Relaxed point defects in In2SnO5 (Pnma)

Each is one defect in a periodic cell, named by the atoms that it adds and removes. Nearby atoms may have rearranged, and its site needn't be the most stable one. Unless it was free, the lattice is the bulk crystal's, which may come from another functional.

Nb in place of one Sn atom (In32NbO80Sn15, charge +1), loosely relaxed in HSE06:
128
Lattice="7.239 -7.3509 0 7.239 7.3509 0 0 0 15.129" pbc="T T T"
O 8.274 -4.592 0.11
O 1.035 -0.926 0.11
O 8.278 -0.919 0.12
O 8.278 2.752 0.12
O 11.389 -0.918 0.637
O 11.391 2.754 0.636
O 4.115 -0.92 0.657
O 4.116 2.757 0.656
Sn 4.5 -2.757 1.093
Sn 11.739 -2.757 1.094
Sn 4.495 0.919 1.096
Sn 11.744 0.919 1.109
In 7.901 -6.436 1.396
In 7.897 -2.748 1.389
In 7.898 0.916 1.397
In 7.896 4.581 1.388
O 2.796 -2.773 2.312
O 10.035 -2.752 2.312
O 2.788 0.912 2.317
O 10.038 0.912 2.317
O 5.794 -2.744 2.617
O 5.81 0.919 2.599
O 13.064 0.918 2.616
O 5.792 4.581 2.618
O 7.886 -4.576 2.777
O 7.884 -0.923 2.794
O 7.883 2.75 2.793
O 7.883 6.402 2.776
In 9.801 -4.572 3.585
In 2.559 -0.95 3.584
In 9.789 -0.921 3.617
In 9.789 2.75 3.616
In 6.165 -4.589 3.932
In 6.133 -0.921 3.915
In 13.405 -0.932 3.934
In 6.131 2.753 3.914
O 11.512 -0.94 4.782
O 4.239 -0.838 4.809
O 4.238 2.664 4.81
O 11.512 2.767 4.78
O 1.917 0.914 4.85
O 9.438 -2.759 4.975
O 9.474 0.918 4.969
O 9.438 4.594 4.974
O 6.466 0.914 5.223
O 6.398 -6.438 5.292
O 6.408 -2.748 5.269
O 6.408 4.572 5.27
In 4.251 -2.764 6.166
In 11.491 -2.758 6.165
In 11.519 0.916 6.169
In 4.521 0.916 6.325
Nb 0.924 0.915 6.397
Sn 8.14 0.916 6.442
Sn 8.106 -2.746 6.468
Sn 8.105 4.578 6.469
O 7.785 -4.646 6.868
O 7.781 6.476 6.869
O 7.777 -0.901 6.981
O 7.781 2.732 6.983
O 4.659 -4.604 7.459
O 4.649 -1.005 7.472
O 11.899 -0.916 7.458
O 4.652 2.837 7.471
O 2.605 0.921 7.555
O 9.793 -2.753 7.691
O 9.816 0.919 7.694
O 9.793 4.593 7.692
O 6.43 0.915 8.05
O 6.769 -6.435 8.172
O 6.759 -2.785 8.196
O 6.758 4.615 8.198
Sn 6.354 -4.611 8.686
Sn 6.376 -0.935 8.683
Sn 6.377 2.766 8.684
Sn 6.355 6.442 8.685
In 2.978 -0.952 8.975
In 10.199 -0.904 8.968
In 10.198 2.744 8.968
In 2.982 2.793 8.976
O 8.088 -4.596 9.855
O 8.054 -0.871 9.872
O 8.054 2.714 9.875
O 8.085 6.44 9.857
O 5.053 -4.602 10.181
O 5.044 -0.94 10.174
O 12.292 -0.912 10.181
O 5.046 2.774 10.175
O 2.987 0.923 10.289
O 2.969 -2.78 10.355
O 10.21 -2.725 10.356
O 10.22 0.923 10.363
In 8.318 -2.757 11.2
In 1.094 0.92 11.185
In 8.33 0.92 11.227
In 8.317 4.597 11.2
In 4.691 -2.761 11.524
In 4.694 0.921 11.5
In 11.94 0.921 11.524
In 4.693 4.604 11.524
O 6.607 -6.428 12.344
O 6.597 -2.757 12.348
O 6.588 0.923 12.349
O 6.598 4.603 12.348
O 8.681 -4.6 12.509
O 1.441 -0.914 12.509
O 8.667 -0.922 12.528
O 8.667 2.758 12.528
O 4.446 -0.911 12.816
O 11.691 -0.911 12.826
O 4.446 2.759 12.816
O 11.691 2.759 12.826
In 6.583 -4.598 13.74
In 6.581 -0.912 13.734
In 6.581 2.754 13.736
In 6.583 6.439 13.738
Sn 2.741 -0.919 14.027
Sn 9.983 -0.917 14.033
Sn 2.742 2.756 14.027
Sn 9.984 2.755 14.034
O 3.106 -2.757 14.49
O 10.345 -2.756 14.489
O 3.101 0.919 14.494
O 10.336 0.919 14.501
O 6.204 -2.746 15.015
O 6.199 0.921 15.015
O 13.446 0.92 15.02
O 6.203 4.589 15.015

Nb in place of one Sn atom (In32NbO80Sn15, atomic moments summing to 0.7 μB), loosely relaxed in HSE06:
128
Lattice="7.239 -7.3509 0 7.239 7.3509 0 0 0 15.129" pbc="T T T"
O 8.275 -4.592 0.11
O 1.036 -0.926 0.111
O 8.278 -0.919 0.118
O 8.278 2.752 0.118
O 11.388 -0.917 0.633
O 11.39 2.753 0.633
O 4.113 -0.92 0.658
O 4.114 2.758 0.657
Sn 4.5 -2.759 1.095
Sn 11.739 -2.755 1.095
Sn 4.494 0.919 1.095
Sn 11.744 0.918 1.11
In 7.9 -6.435 1.395
In 7.899 -2.748 1.389
In 7.898 0.917 1.395
In 7.898 4.581 1.389
O 2.797 -2.778 2.309
O 10.035 -2.748 2.309
O 2.79 0.913 2.319
O 10.038 0.913 2.313
O 5.797 -2.741 2.617
O 5.809 0.918 2.599
O 13.065 0.918 2.617
O 5.795 4.575 2.617
O 7.887 -4.579 2.779
O 7.885 -0.922 2.79
O 7.886 2.75 2.791
O 7.885 6.406 2.779
In 9.804 -4.567 3.577
In 2.566 -0.955 3.577
In 9.79 -0.919 3.614
In 9.792 2.749 3.614
In 6.164 -4.589 3.931
In 6.14 -0.92 3.917
In 13.401 -0.933 3.93
In 6.139 2.75 3.916
O 11.511 -0.938 4.782
O 4.241 -0.839 4.812
O 1.919 0.914 4.849
O 4.239 2.665 4.811
O 11.513 2.765 4.783
O 9.44 -2.759 4.973
O 9.476 0.918 4.967
O 9.44 4.595 4.974
O 6.472 0.914 5.22
O 6.399 -6.44 5.285
O 6.408 -2.749 5.268
O 6.407 4.573 5.27
In 4.253 -2.765 6.17
In 11.492 -2.755 6.169
In 11.516 0.915 6.17
In 4.535 0.916 6.331
Nb 0.921 0.914 6.406
Sn 8.141 0.915 6.438
Sn 8.104 -2.747 6.467
Sn 8.104 4.576 6.468
O 7.785 -4.644 6.87
O 7.78 6.473 6.871
O 7.78 -0.902 6.983
O 7.784 2.731 6.986
O 4.659 -4.606 7.461
O 4.649 -1.003 7.474
O 11.899 -0.913 7.46
O 4.651 2.837 7.473
O 2.607 0.917 7.555
O 9.791 -2.756 7.689
O 9.814 0.917 7.697
O 9.791 4.593 7.689
O 6.431 0.915 8.042
O 6.765 -6.435 8.174
O 6.759 -2.783 8.196
O 6.757 4.614 8.198
Sn 6.354 -4.611 8.686
Sn 6.375 -0.935 8.684
Sn 6.374 2.765 8.685
Sn 6.354 6.443 8.686
In 2.979 -0.954 8.977
In 10.199 -0.906 8.967
In 10.197 2.745 8.967
In 2.982 2.794 8.978
O 8.087 -4.595 9.856
O 8.052 -0.872 9.872
O 8.051 2.715 9.874
O 8.085 6.44 9.856
O 5.051 -4.605 10.182
O 5.046 -0.938 10.177
O 12.29 -0.91 10.182
O 5.046 2.772 10.177
O 2.984 0.923 10.287
O 2.969 -2.781 10.356
O 10.21 -2.725 10.356
O 10.216 0.924 10.363
In 8.317 -2.756 11.199
In 1.092 0.921 11.184
In 8.328 0.92 11.228
In 8.315 4.598 11.199
In 4.69 -2.76 11.526
In 4.69 0.921 11.503
In 11.936 0.922 11.528
In 4.691 4.603 11.527
O 6.605 -6.428 12.345
O 6.597 -2.756 12.347
O 6.587 0.922 12.35
O 6.597 4.602 12.348
O 8.678 -4.6 12.51
O 1.438 -0.913 12.51
O 8.665 -0.919 12.526
O 8.665 2.758 12.526
O 4.445 -0.91 12.819
O 11.69 -0.911 12.826
O 4.445 2.759 12.819
O 11.69 2.76 12.826
In 6.582 -4.596 13.739
In 6.581 -0.914 13.734
In 6.581 2.755 13.734
In 6.582 6.438 13.738
Sn 2.739 -0.918 14.026
Sn 9.983 -0.917 14.031
Sn 2.74 2.757 14.026
Sn 9.983 2.756 14.031
O 3.107 -2.757 14.49
O 10.347 -2.756 14.489
O 3.101 0.919 14.495
O 10.336 0.919 14.501
O 6.203 -2.746 15.017
O 6.198 0.921 15.015
O 13.445 0.922 15.019
O 6.204 4.588 15.017

Hf in place of one In atom (HfIn31O80Sn16, charge +1), loosely relaxed in r2SCAN:
128
Lattice="7.239 -7.3509 0 7.239 7.3509 0 0 0 15.129" pbc="T T T"
O 8.261 -4.591 0.074
O 1.022 -0.922 0.075
O 8.274 -0.928 0.109
O 8.274 2.765 0.109
O 4.105 -0.918 0.633
O 11.386 -0.924 0.604
O 4.105 2.759 0.635
O 11.384 2.765 0.604
Sn 11.737 -2.761 1.086
Sn 4.497 -2.749 1.085
Sn 4.504 0.92 1.084
Sn 11.715 0.921 1.093
In 7.911 -6.434 1.367
In 7.897 -2.76 1.373
In 7.903 0.918 1.382
In 7.898 4.597 1.374
O 2.793 -2.774 2.299
O 10.032 -2.738 2.3
O 2.796 0.919 2.286
O 10.027 0.92 2.313
O 5.809 -2.768 2.607
O 5.828 0.92 2.59
O 13.031 0.92 2.609
O 5.809 4.61 2.608
O 7.896 -4.607 2.752
O 7.891 -0.931 2.77
O 7.89 2.771 2.771
O 7.899 6.446 2.754
In 9.822 -4.576 3.559
In 2.589 -0.937 3.56
In 9.775 -0.924 3.625
In 9.774 2.767 3.625
In 6.158 -4.6 3.904
In 6.18 -0.933 3.922
In 13.399 -0.907 3.907
In 6.178 2.776 3.922
O 4.295 -0.941 4.761
O 11.496 -0.92 4.791
O 4.291 2.781 4.76
O 11.496 2.761 4.79
O 2.305 0.918 4.892
O 9.432 0.919 4.948
O 9.406 -2.82 4.971
O 9.407 4.659 4.972
O 6.475 -6.43 5.248
O 6.424 0.921 5.219
O 6.423 -2.829 5.264
O 6.421 4.669 5.264
In 11.459 0.922 6.137
In 4.279 -2.767 6.151
In 11.515 -2.747 6.15
In 4.365 0.921 6.169
Sn 1.004 0.918 6.342
Sn 8.088 -2.833 6.496
Sn 8.098 0.919 6.451
Sn 8.087 4.667 6.496
O 7.763 -0.948 6.896
O 7.76 2.784 6.897
O 7.726 -4.725 7.095
O 7.727 6.559 7.095
O 4.662 -0.956 7.413
O 4.661 2.797 7.413
O 4.698 -4.701 7.463
O 11.937 -0.81 7.461
O 9.824 -2.745 7.672
O 2.637 0.919 7.681
O 9.78 0.92 7.683
O 9.824 4.583 7.671
O 6.629 0.918 8.097
O 6.695 -2.774 8.175
O 6.696 4.611 8.176
Sn 6.362 -0.922 8.641
Sn 6.361 2.758 8.641
Sn 6.34 -4.598 8.719
Sn 6.339 6.436 8.719
In 2.988 -0.953 8.956
In 10.19 -0.911 8.963
In 2.984 2.791 8.955
In 10.19 2.753 8.964
O 6.77 -6.432 9.272
O 8.101 -4.5 9.919
O 8.042 -0.903 9.858
O 8.041 2.74 9.859
O 8.101 6.339 9.919
O 5.009 -0.887 10.135
O 5.008 2.723 10.134
O 4.979 -4.5 10.189
O 12.22 -1.014 10.189
O 10.197 0.919 10.325
O 2.957 -2.754 10.352
O 10.199 -2.759 10.353
O 2.878 0.918 10.404
Hf 0.916 0.919 10.96
In 8.314 -2.731 11.203
In 8.301 0.917 11.187
In 8.313 4.568 11.204
In 4.677 -2.748 11.522
In 4.668 0.918 11.492
In 11.913 0.916 11.466
In 4.682 4.584 11.523
O 6.585 -6.431 12.276
O 6.575 0.918 12.334
O 8.643 -4.746 12.447
O 6.595 -2.762 12.357
O 1.403 -0.766 12.446
O 6.597 4.6 12.359
O 8.662 -0.909 12.503
O 8.662 2.746 12.502
O 4.438 -0.913 12.793
O 11.693 -0.893 12.821
O 11.692 2.73 12.82
O 4.439 2.751 12.792
In 6.55 -4.593 13.735
In 6.572 -0.91 13.729
In 6.574 2.751 13.729
In 6.551 6.435 13.736
Sn 2.71 -0.895 13.971
Sn 9.979 -0.918 14.017
Sn 2.712 2.736 13.971
Sn 9.979 2.757 14.017
O 10.331 -2.773 14.431
O 3.088 -2.738 14.432
O 3.117 0.92 14.488
O 10.295 0.92 14.522
O 6.194 -2.741 15.005
O 6.204 0.92 14.995
O 13.43 0.92 14.99
O 6.195 4.581 15.006

Hf in place of one In atom (HfIn31O80Sn16, charge +1), relaxed in HSE06:
128
Lattice="7.239 -7.3509 0 7.239 7.3509 0 0 0 15.129" pbc="T T T"
O 8.259 -4.593 0.069
O 1.02 -0.923 0.069
O 8.271 -0.931 0.108
O 8.271 2.765 0.108
O 4.114 -0.92 0.629
O 11.383 -0.927 0.603
O 4.114 2.759 0.63
O 11.382 2.764 0.604
Sn 4.494 -2.75 1.081
Sn 11.734 -2.762 1.081
Sn 4.502 0.92 1.078
Sn 11.709 0.919 1.09
In 7.906 -6.434 1.367
In 7.892 -2.764 1.37
In 7.898 0.916 1.379
In 7.892 4.598 1.369
O 2.791 -2.777 2.301
O 10.03 -2.746 2.301
O 2.795 0.914 2.284
O 10.02 0.913 2.312
O 5.805 -2.774 2.596
O 5.831 0.921 2.574
O 13.02 0.919 2.603
O 5.807 4.612 2.595
O 7.894 -4.615 2.754
O 7.887 -0.941 2.779
O 7.889 2.769 2.779
O 7.892 6.443 2.754
In 9.817 -4.581 3.563
In 2.575 -0.94 3.563
In 9.77 -0.931 3.628
In 9.772 2.761 3.627
In 6.156 -4.605 3.906
In 6.17 -0.937 3.915
In 13.394 -0.912 3.906
In 6.172 2.77 3.915
O 4.289 -0.95 4.748
O 4.292 2.778 4.748
O 11.49 -0.927 4.792
O 11.491 2.753 4.791
O 2.303 0.917 4.902
O 9.402 -2.83 4.984
O 9.431 0.919 4.964
O 9.405 4.663 4.984
O 6.483 -6.436 5.245
O 6.415 0.913 5.224
O 6.418 -2.839 5.267
O 6.418 4.67 5.266
In 4.273 -2.764 6.145
In 11.513 -2.754 6.145
In 11.456 0.917 6.146
In 4.36 0.916 6.165
Sn 1.006 0.919 6.339
Sn 8.085 -2.826 6.497
Sn 8.095 0.919 6.459
Sn 8.084 4.663 6.496
O 7.762 -0.946 6.899
O 7.758 2.784 6.898
O 7.724 -4.726 7.089
O 7.719 6.564 7.087
O 4.663 -0.959 7.412
O 4.665 2.793 7.411
O 4.7 -4.707 7.47
O 11.945 -0.804 7.471
O 9.828 -2.744 7.674
O 2.634 0.921 7.674
O 9.778 0.92 7.689
O 9.825 4.588 7.675
O 6.637 0.92 8.108
O 6.703 -2.776 8.179
O 6.702 4.615 8.18
Sn 6.368 -0.922 8.638
Sn 6.367 2.761 8.639
Sn 6.339 -4.599 8.72
Sn 6.343 6.439 8.722
In 3 -0.955 8.959
In 10.197 -0.909 8.968
In 3 2.796 8.96
In 10.194 2.753 8.969
O 6.778 -6.43 9.276
O 8.104 -4.502 9.922
O 8.047 -0.895 9.858
O 8.046 2.744 9.859
O 8.109 6.346 9.922
O 5.015 -0.89 10.122
O 5.013 2.727 10.123
O 4.98 -4.489 10.18
O 12.224 -1.018 10.183
O 10.208 0.925 10.34
O 10.2 -2.756 10.36
O 2.961 -2.747 10.361
O 2.875 0.921 10.399
Hf 0.924 0.922 10.965
In 8.316 -2.725 11.201
In 8.304 0.923 11.19
In 8.317 4.57 11.203
In 4.684 -2.746 11.52
In 4.668 0.921 11.483
In 11.924 0.924 11.478
In 4.682 4.593 11.521
O 6.592 -6.424 12.267
O 6.573 0.923 12.326
O 6.598 -2.756 12.353
O 6.598 4.607 12.353
O 8.646 -4.742 12.452
O 8.665 -0.908 12.512
O 1.407 -0.76 12.453
O 8.665 2.746 12.512
O 4.439 -0.908 12.787
O 11.691 -0.888 12.824
O 11.692 2.741 12.825
O 4.44 2.756 12.786
In 6.554 -4.598 13.732
In 6.574 -0.91 13.728
In 6.574 2.753 13.728
In 6.553 6.442 13.732
Sn 2.714 -0.893 13.97
Sn 9.979 -0.919 14.02
Sn 2.713 2.734 13.969
Sn 9.979 2.76 14.021
O 10.324 -2.774 14.431
O 3.08 -2.735 14.433
O 3.115 0.921 14.488
O 10.287 0.921 14.522
O 6.193 -2.744 15.003
O 6.204 0.921 14.99
O 13.428 0.922 14.995
O 6.193 4.585 15.002

Hf in place of one In atom (HfIn31O80Sn16, atomic moments summing to 0.7 μB), loosely relaxed in HSE06:
128
Lattice="7.239 -7.3509 0 7.239 7.3509 0 0 0 15.129" pbc="T T T"
O 8.258 -4.592 0.062
O 1.019 -0.926 0.061
O 8.274 -0.934 0.106
O 8.274 2.767 0.106
O 4.116 -0.92 0.623
O 11.394 -0.928 0.592
O 4.114 2.758 0.625
O 11.39 2.764 0.595
Sn 4.495 -2.751 1.082
Sn 11.734 -2.764 1.082
Sn 4.502 0.919 1.079
Sn 11.71 0.918 1.092
In 7.906 -6.435 1.363
In 7.892 -2.763 1.369
In 7.9 0.916 1.379
In 7.892 4.596 1.369
O 2.793 -2.779 2.296
O 10.031 -2.746 2.296
O 2.795 0.911 2.279
O 10.023 0.91 2.311
O 5.806 -2.774 2.596
O 5.828 0.919 2.577
O 13.026 0.917 2.6
O 5.807 4.61 2.596
O 7.895 -4.612 2.747
O 7.894 6.44 2.748
O 7.888 -0.938 2.775
O 7.89 2.766 2.774
In 9.817 -4.581 3.56
In 2.577 -0.941 3.561
In 9.769 -0.933 3.631
In 9.771 2.761 3.628
In 6.16 -4.605 3.904
In 6.175 -0.938 3.919
In 13.398 -0.913 3.905
In 6.176 2.769 3.917
O 4.291 -0.949 4.749
O 4.293 2.777 4.749
O 11.494 -0.928 4.789
O 11.495 2.753 4.788
O 2.302 0.917 4.891
O 9.401 -2.827 4.979
O 9.429 0.919 4.959
O 9.405 4.66 4.981
O 6.478 -6.435 5.245
O 6.419 0.915 5.226
O 6.421 -2.838 5.268
O 6.422 4.668 5.266
In 4.273 -2.765 6.144
In 11.515 -2.752 6.145
In 11.458 0.917 6.14
In 4.359 0.916 6.161
Sn 1.005 0.917 6.33
Sn 8.087 -2.83 6.496
Sn 8.099 0.918 6.459
Sn 8.085 4.666 6.496
O 7.764 -0.948 6.9
O 7.763 2.784 6.902
O 7.72 -4.73 7.093
O 7.714 6.565 7.09
O 4.67 -0.958 7.413
O 4.67 2.793 7.412
O 4.701 -4.702 7.469
O 11.946 -0.805 7.47
O 9.828 -2.75 7.672
O 2.635 0.919 7.67
O 9.782 0.919 7.686
O 9.824 4.593 7.673
O 6.651 0.92 8.116
O 6.712 -2.776 8.185
O 6.706 4.615 8.183
Sn 6.371 -0.921 8.639
Sn 6.369 2.761 8.64
Sn 6.338 -4.599 8.72
Sn 6.342 6.439 8.722
In 3.005 -0.951 8.957
In 10.198 -0.913 8.965
In 3.004 2.792 8.957
In 10.194 2.756 8.965
O 6.752 -6.43 9.304
O 8.107 -4.506 9.916
O 8.051 -0.899 9.858
O 8.049 2.748 9.86
O 8.111 6.35 9.916
O 5.024 -0.889 10.127
O 5.021 2.724 10.128
O 4.979 -4.484 10.182
O 12.222 -1.024 10.183
O 10.209 0.925 10.336
O 10.2 -2.76 10.359
O 2.961 -2.742 10.361
O 2.884 0.92 10.394
Hf 0.927 0.923 10.973
In 8.316 -2.728 11.198
In 8.304 0.923 11.185
In 8.318 4.575 11.201
In 4.686 -2.743 11.519
In 4.67 0.921 11.483
In 11.932 0.924 11.467
In 4.684 4.589 11.52
O 6.588 -6.427 12.277
O 6.577 0.923 12.327
O 8.656 -4.743 12.446
O 6.601 -2.763 12.353
O 1.419 -0.758 12.446
O 6.601 4.612 12.354
O 8.664 -0.908 12.51
O 8.664 2.748 12.51
O 4.446 -0.907 12.789
O 11.69 -0.888 12.822
O 11.692 2.739 12.823
O 4.445 2.756 12.788
In 6.548 -4.6 13.734
In 6.578 -0.911 13.728
In 6.578 2.753 13.728
In 6.547 6.443 13.734
Sn 2.715 -0.892 13.967
Sn 9.981 -0.919 14.016
Sn 2.715 2.734 13.966
Sn 9.981 2.76 14.017
O 10.326 -2.775 14.425
O 3.085 -2.735 14.426
O 3.115 0.921 14.488
O 10.281 0.92 14.528
O 6.193 -2.743 15.002
O 6.206 0.922 14.992
O 13.426 0.921 14.994
O 6.193 4.583 15.002

Si in place of one In atom (In31O80SiSn16, charge +1), loosely relaxed in r2SCAN:
128
Lattice="7.239 -7.3509 0 7.239 7.3509 0 0 0 15.129" pbc="T T T"
O 8.28 -4.612 0.056
O 1.039 -0.905 0.056
O 8.297 -0.932 0.107
O 8.296 2.765 0.107
O 11.395 -0.93 0.553
O 11.395 2.764 0.553
O 4.097 -0.927 0.675
O 4.097 2.759 0.677
Sn 11.738 0.917 1.019
Sn 4.517 -2.761 1.071
Sn 11.756 -2.757 1.071
Sn 4.534 0.915 1.09
In 7.911 -6.436 1.358
In 7.933 -2.754 1.365
In 7.928 0.915 1.377
In 7.932 4.586 1.364
O 2.821 -2.799 2.304
O 10.061 -2.72 2.304
O 2.809 0.915 2.316
O 10.071 0.916 2.282
O 13.093 0.92 2.512
O 5.822 -2.78 2.604
O 5.831 0.919 2.621
O 5.824 4.619 2.603
O 7.927 -4.592 2.747
O 7.927 6.427 2.748
O 7.904 -0.935 2.762
O 7.905 2.77 2.762
In 9.842 -4.595 3.568
In 2.602 -0.925 3.57
In 9.802 -0.874 3.628
In 9.804 2.707 3.628
In 6.178 -4.595 3.88
In 6.194 -0.918 3.921
In 13.417 -0.912 3.882
In 6.195 2.759 3.92
O 4.303 -0.94 4.774
O 11.538 -0.84 4.798
O 11.538 2.678 4.799
O 4.304 2.777 4.772
O 9.265 0.917 4.887
O 9.498 -2.76 4.951
O 2.253 0.919 5.033
O 9.499 4.595 4.952
O 6.52 -6.428 5.195
O 6.476 -2.81 5.282
O 6.391 0.918 5.266
O 6.475 4.649 5.283
In 4.276 -2.763 6.141
In 11.515 -2.753 6.14
In 4.341 0.92 6.193
In 11.707 0.92 6.281
Sn 8.191 -2.791 6.438
Sn 8.191 4.629 6.44
Sn 8.124 -6.43 6.491
Sn 8.074 0.919 6.489
O 7.705 -0.987 7.001
O 7.704 2.824 6.997
O 7.784 -4.585 7.133
O 7.787 6.425 7.128
O 4.678 -1.017 7.447
O 4.678 2.854 7.447
O 4.692 -4.433 7.469
O 11.931 -1.08 7.467
O 9.871 0.919 7.602
O 9.795 -2.775 7.723
O 9.796 4.611 7.723
O 2.622 0.92 7.77
O 13.532 0.918 7.937
O 6.559 0.919 8.066
Sn 6.344 -0.928 8.68
Sn 6.345 2.766 8.679
Sn 6.342 -4.65 8.768
Sn 13.583 -0.865 8.764
O 6.952 4.635 8.934
O 6.943 -2.798 8.951
In 2.937 -0.877 9.031
In 10.188 -0.914 8.951
In 2.937 2.712 9.032
In 10.189 2.753 8.955
O 8.079 -0.741 9.845
O 8.079 2.579 9.846
O 7.963 -5.053 10.038
O 0.727 -0.467 10.036
O 4.909 -4.563 10.168
O 12.15 -0.955 10.165
O 4.955 -0.823 10.153
O 4.956 2.663 10.153
O 10.215 0.916 10.321
O 10.095 -2.857 10.373
O 2.859 -2.658 10.373
O 2.737 0.919 10.632
In 8.137 -2.703 10.949
In 8.14 4.542 10.95
In 8.322 0.917 11.231
Si 1.08 0.917 11.275
In 4.641 -2.759 11.504
In 11.932 0.916 11.472
In 4.64 4.598 11.503
In 4.626 0.919 11.555
O 6.698 -6.438 12.018
O 6.603 -2.842 12.291
O 6.601 4.675 12.289
O 6.555 0.916 12.365
O 8.656 -5.019 12.466
O 8.624 -0.94 12.494
O 1.418 -0.501 12.463
O 8.623 2.774 12.494
O 4.468 -0.97 12.805
O 11.697 -0.891 12.796
O 11.698 2.727 12.797
O 4.469 2.806 12.804
In 6.607 -4.63 13.648
In 6.604 6.463 13.646
In 6.602 -0.924 13.722
In 6.602 2.756 13.721
Sn 2.726 -0.872 13.961
Sn 9.972 -0.933 13.983
Sn 2.729 2.705 13.961
Sn 9.971 2.768 13.982
O 10.309 -2.792 14.416
O 3.067 -2.725 14.418
O 3.267 0.916 14.456
O 10.287 0.917 14.468
O 13.433 0.917 14.869
O 6.22 -2.753 14.975
O 6.236 0.916 15.026
O 6.219 4.586 14.974

Si in place of one In atom (In31O80SiSn16, charge +1), relaxed in HSE06:
128
Lattice="7.239 -7.3509 0 7.239 7.3509 0 0 0 15.129" pbc="T T T"
O 8.276 -4.621 0.07
O 1.037 -0.892 0.068
O 8.295 -0.925 0.113
O 8.296 2.762 0.116
O 11.4 -0.934 0.542
O 11.396 2.768 0.547
O 4.125 -0.927 0.664
O 4.123 2.764 0.66
Sn 11.746 0.916 0.996
Sn 4.521 -2.76 1.062
Sn 4.532 0.919 1.089
Sn 4.525 4.596 1.059
In 7.913 -6.429 1.359
In 7.938 -2.752 1.357
In 7.932 0.918 1.374
In 7.94 4.593 1.355
O 2.824 -2.796 2.297
O 10.069 -2.72 2.298
O 2.822 0.92 2.327
O 10.086 0.914 2.275
O 13.118 0.925 2.475
O 5.831 -2.781 2.583
O 5.842 0.923 2.604
O 5.839 4.622 2.577
O 7.943 -4.583 2.767
O 7.915 -0.936 2.773
O 7.918 2.765 2.774
O 7.945 6.428 2.765
In 9.854 -4.584 3.571
In 2.616 -0.927 3.567
In 9.818 -0.867 3.619
In 9.815 2.701 3.62
In 6.188 -4.592 3.878
In 6.196 -0.914 3.906
In 13.431 -0.919 3.876
In 6.2 2.754 3.908
O 4.314 -0.944 4.751
O 11.559 -0.827 4.777
O 11.548 2.659 4.778
O 4.319 2.785 4.75
O 9.261 0.907 4.898
O 9.541 -2.743 4.973
O 9.54 4.589 4.973
O 2.27 0.93 5.082
O 6.533 -6.429 5.205
O 6.498 -2.812 5.268
O 6.388 0.915 5.276
O 6.506 4.654 5.263
In 4.298 -2.76 6.146
In 11.542 -2.75 6.143
In 4.325 0.92 6.183
In 11.714 0.916 6.259
Sn 8.215 -2.791 6.427
Sn 8.215 4.626 6.428
Sn 8.117 -6.43 6.521
Sn 8.071 0.917 6.494
O 7.712 -1.002 7.005
O 7.703 2.837 6.997
O 7.782 -4.567 7.132
O 7.785 6.406 7.128
O 4.681 -1.007 7.429
O 4.691 2.852 7.428
O 4.71 -4.442 7.454
O 11.943 -1.065 7.455
O 9.883 0.925 7.593
O 9.795 -2.77 7.748
O 9.795 4.607 7.748
O 2.62 0.923 7.806
O 6.336 -6.434 7.965
O 6.602 0.916 8.085
Sn 6.331 -0.927 8.668
Sn 6.337 2.762 8.667
Sn 6.345 -4.652 8.779
Sn 13.588 -0.866 8.779
In 10.2 -0.909 8.942
In 10.2 2.741 8.942
O 6.885 -2.795 9.011
O 6.903 4.628 9.004
In 2.919 -0.872 9.064
In 2.925 2.709 9.063
O 8.077 -0.747 9.84
O 8.079 2.568 9.838
O 0.722 -0.458 10.048
O 7.951 -5.062 10.054
O 4.876 -4.564 10.146
O 12.121 -0.958 10.144
O 4.931 -0.81 10.128
O 4.943 2.648 10.129
O 10.199 0.914 10.324
O 10.076 -2.883 10.411
O 2.838 -2.644 10.41
O 2.722 0.919 10.66
In 8.117 -2.647 10.939
In 8.12 4.478 10.941
In 8.31 0.914 11.233
Si 1.056 0.916 11.272
In 4.626 -2.771 11.511
In 4.622 0.915 11.541
In 11.911 0.915 11.467
In 4.627 4.599 11.513
O 6.671 -6.437 11.998
O 6.59 -2.849 12.273
O 6.593 4.677 12.272
O 6.538 0.916 12.359
O 8.624 -5.047 12.504
O 8.598 -0.923 12.516
O 1.387 -0.489 12.493
O 8.602 2.747 12.517
O 4.458 -0.969 12.8
O 11.679 -0.895 12.787
O 11.68 2.729 12.79
O 4.453 2.8 12.798
In 6.617 -4.634 13.629
In 6.622 6.471 13.627
In 6.592 -0.915 13.73
In 6.595 2.75 13.728
Sn 2.719 -0.865 13.955
Sn 9.966 -0.935 13.985
Sn 2.718 2.701 13.956
Sn 9.966 2.771 13.988
O 10.283 -2.796 14.405
O 3.04 -2.718 14.411
O 3.246 0.917 14.478
O 10.29 0.918 14.461
O 13.425 0.921 14.836
O 6.226 -2.746 14.965
O 6.238 0.922 15.023
O 6.228 4.585 14.96
